Relaxed structures from a DFT study of cyclo[C(CH3)(SiCl)CHCHCHCH] adsorbed on Sc/Si-terminated ScSi(010) (axes c < a < b)

They can include metastable forms and reference structures, such as a clean host or a free molecule. Learned potentials proposed many of the starting structures, and made any amorphous part.

A slab (C6ClH7Sc32Si33), relaxed in rev-vdW-DF2 with the first 32 atoms held:
79
Lattice="10.8048 0 0 -0.896 10.7675 0 0 0 27.5" pbc="T T F"
Sc 0.619 0.673 6
Sc 6.022 0.673 6
Sc 3.096 3.365 6
Sc 8.499 3.365 6
Sc 0.171 6.057 6
Sc 5.574 6.057 6
Sc 2.648 8.749 6
Sc 8.051 8.749 6
Si 3.321 0.673 6.562
Si 8.723 0.673 6.562
Si 0.395 3.365 6.562
Si 5.798 3.365 6.562
Si 2.873 6.057 6.562
Si 8.275 6.057 6.562
Si -0.053 8.749 6.562
Si 5.35 8.749 6.562
Si 4.559 2.019 8.182
Si 9.961 2.019 8.182
Si 1.634 4.711 8.182
Si 7.036 4.711 8.182
Si 4.111 7.403 8.182
Si 9.514 7.403 8.182
Si 1.186 10.095 8.182
Si 6.588 10.095 8.182
Sc 1.858 2.019 8.744
Sc 7.26 2.019 8.744
Sc 4.335 4.711 8.744
Sc 9.738 4.711 8.744
Sc 1.41 7.403 8.744
Sc 6.812 7.403 8.744
Sc 3.887 10.095 8.744
Sc 9.289 10.095 8.744
Sc 1.618 4.687 10.937
Sc 4.11 7.383 10.93
Sc 9.469 7.414 10.924
Sc 1.194 10.125 10.935
Sc 6.631 10.086 10.939
Sc 4.568 2.029 10.951
Sc 9.991 2.022 10.964
Sc 7.01 4.711 10.957
Si 1.377 7.386 11.429
Si 3.939 10.112 11.435
Si 1.858 2.015 11.494
Si 7.284 2.023 11.497
Si 4.323 4.713 11.508
Si 9.711 4.713 11.489
Si 6.787 7.403 11.561
Si 9.327 10.1 11.572
Si 2.635 8.786 12.86
Si 3.109 3.32 13.038
Si 0.099 6.117 13.034
Si 6.068 0.623 13.066
Si 0.73 0.71 13.215
Si 8.504 3.366 13.189
Si 5.51 6.021 13.204
Si 8.055 8.748 13.214
Sc 8.767 0.681 13.602
Sc 8.248 6.054 13.609
Sc 5.761 3.276 13.678
Sc 5.225 8.708 13.711
Sc 0.075 8.771 13.704
Sc 0.459 3.497 13.755
Sc 2.728 6.088 13.809
Sc 3.648 0.707 14.388
Si 2.595 8.614 15.117
H 6.33 2.429 15.835
Cl 1.425 4.7 15.754
H 6.014 10.319 15.843
H 3.89 3.702 15.87
C 5.338 1.981 16.003
C 4.09 2.653 16.077
C 5.175 0.656 16.517
C 3.134 1.736 16.585
C 5.377 10.438 16.749
H 2.09 1.964 16.785
C 3.816 0.526 16.889
H 4.978 9.449 17.017
H 2.481 10.42 17.363
H 6.052 10.765 17.558

A slab (C6ClH7Sc32Si33), relaxed in rev-vdW-DF2 with the first 32 atoms held:
79
Lattice="10.8048 0 0 -0.896 10.7675 0 0 0 27.5" pbc="T T F"
Sc 0.619 0.673 6
Sc 6.022 0.673 6
Sc 3.096 3.365 6
Sc 8.499 3.365 6
Sc 0.171 6.057 6
Sc 5.574 6.057 6
Sc 2.648 8.749 6
Sc 8.051 8.749 6
Si 3.321 0.673 6.562
Si 8.723 0.673 6.562
Si 0.395 3.365 6.562
Si 5.798 3.365 6.562
Si 2.873 6.057 6.562
Si 8.275 6.057 6.562
Si -0.053 8.749 6.562
Si 5.35 8.749 6.562
Si 4.559 2.019 8.182
Si 9.961 2.019 8.182
Si 1.634 4.711 8.182
Si 7.036 4.711 8.182
Si 4.111 7.403 8.182
Si 9.514 7.403 8.182
Si 1.186 10.095 8.182
Si 6.588 10.095 8.182
Sc 1.858 2.019 8.744
Sc 7.26 2.019 8.744
Sc 4.335 4.711 8.744
Sc 9.738 4.711 8.744
Sc 1.41 7.403 8.744
Sc 6.812 7.403 8.744
Sc 3.887 10.095 8.744
Sc 9.289 10.095 8.744
Sc 4.55 2.009 10.917
Sc 9.946 2.012 10.95
Sc 7.033 4.713 10.94
Sc 4.112 7.421 10.941
Sc 9.554 7.394 10.926
Sc 1.195 10.091 10.929
Sc 6.6 10.119 10.942
Sc 1.619 4.719 10.954
Si 1.844 2.025 11.499
Si 7.257 2.026 11.509
Si 4.3 4.687 11.482
Si 9.737 4.708 11.525
Si 1.438 7.391 11.544
Si 6.85 7.437 11.463
Si 3.893 10.09 11.481
Si 9.301 10.094 11.486
Si 5.538 6.106 12.928
Si 5.973 0.695 13.076
Si 8.119 8.715 13.064
Si 2.69 8.79 13.129
Si 0.586 0.665 13.171
Si 8.498 3.335 13.167
Si 3.077 3.372 13.16
Si 0.192 6.042 13.189
Sc 3.305 0.686 13.567
Sc 0.386 3.349 13.597
Sc 5.782 3.403 13.626
Sc -0.017 8.746 13.58
Sc 8.629 0.568 13.749
Sc 8.241 6.057 13.669
Sc 5.457 8.78 13.801
Sc 2.995 6.119 13.908
Si 5.942 5.686 15.164
Cl 6.631 10.131 15.772
H 1.523 7.987 15.998
C 2.325 7.254 16.068
C 3.699 7.533 16.055
H 4.125 8.54 16.11
C 2.154 5.848 16.316
H 1.194 5.335 16.364
C 3.403 5.274 16.492
C 4.462 6.316 16.453
H 3.603 4.223 16.699
H 5.976 7.302 17.68
C 5.242 6.488 17.777
H 5.781 5.564 18.034
H 4.541 6.729 18.594

A slab (C6ClH7Sc32Si33), relaxed in rev-vdW-DF2 with the first 32 atoms held:
79
Lattice="10.8048 0 0 -0.896 10.7675 0 0 0 27.5" pbc="T T F"
Sc 0.619 0.673 6
Sc 6.022 0.673 6
Sc 3.096 3.365 6
Sc 8.499 3.365 6
Sc 0.171 6.057 6
Sc 5.574 6.057 6
Sc 2.648 8.749 6
Sc 8.051 8.749 6
Si 3.321 0.673 6.562
Si 8.723 0.673 6.562
Si 0.395 3.365 6.562
Si 5.798 3.365 6.562
Si 2.873 6.057 6.562
Si 8.275 6.057 6.562
Si -0.053 8.749 6.562
Si 5.35 8.749 6.562
Si 4.559 2.019 8.182
Si 9.961 2.019 8.182
Si 1.634 4.711 8.182
Si 7.036 4.711 8.182
Si 4.111 7.403 8.182
Si 9.514 7.403 8.182
Si 1.186 10.095 8.182
Si 6.588 10.095 8.182
Sc 1.858 2.019 8.744
Sc 7.26 2.019 8.744
Sc 4.335 4.711 8.744
Sc 9.738 4.711 8.744
Sc 1.41 7.403 8.744
Sc 6.812 7.403 8.744
Sc 3.887 10.095 8.744
Sc 9.289 10.095 8.744
Sc 4.594 2.016 10.944
Sc 1.647 4.74 10.921
Sc 7.044 4.685 10.935
Sc 4.084 7.399 10.931
Sc 9.488 7.389 10.911
Sc 6.566 10.084 10.921
Sc 9.982 2.019 10.964
Sc 1.184 10.115 10.964
Si 6.783 7.38 11.446
Si 1.886 2.039 11.501
Si 7.289 1.995 11.533
Si 4.345 4.705 11.476
Si 9.732 4.712 11.494
Si 1.392 7.427 11.505
Si 3.88 10.096 11.526
Si 9.261 10.093 11.497
Si 7.976 8.684 13.044
Si 0.67 0.729 13.133
Si 3.131 3.387 13.128
Si 5.577 6.046 13.142
Si 0.164 6.087 13.112
Si 6.054 0.657 13.178
Si 8.511 3.351 13.17
Si 2.629 8.74 13.166
Sc 0.442 3.442 13.574
Sc 5.803 3.368 13.591
Sc 2.872 6.046 13.578
Sc 8.283 6.068 13.597
Sc 5.337 8.725 13.579
Sc 8.822 0.556 13.748
Sc 3.317 0.672 13.717
Sc -0.17 8.788 13.676
C 9.35 10.261 15.341
H 0.56 9.326 15.414
Si 1.01 1.772 15.485
H 8.292 9.886 15.533
H 8.985 2.089 15.834
C -0.525 9.116 15.774
Cl 3.05 1.05 16.235
C 10.527 0.598 16.399
C 9.296 1.464 16.7
H 8.447 0.819 16.995
C -0.369 9.318 17.234
H 9.478 2.178 17.518
C -0.701 10.579 17.584
H 0.094 8.584 17.898
H 0.294 0.246 18.583
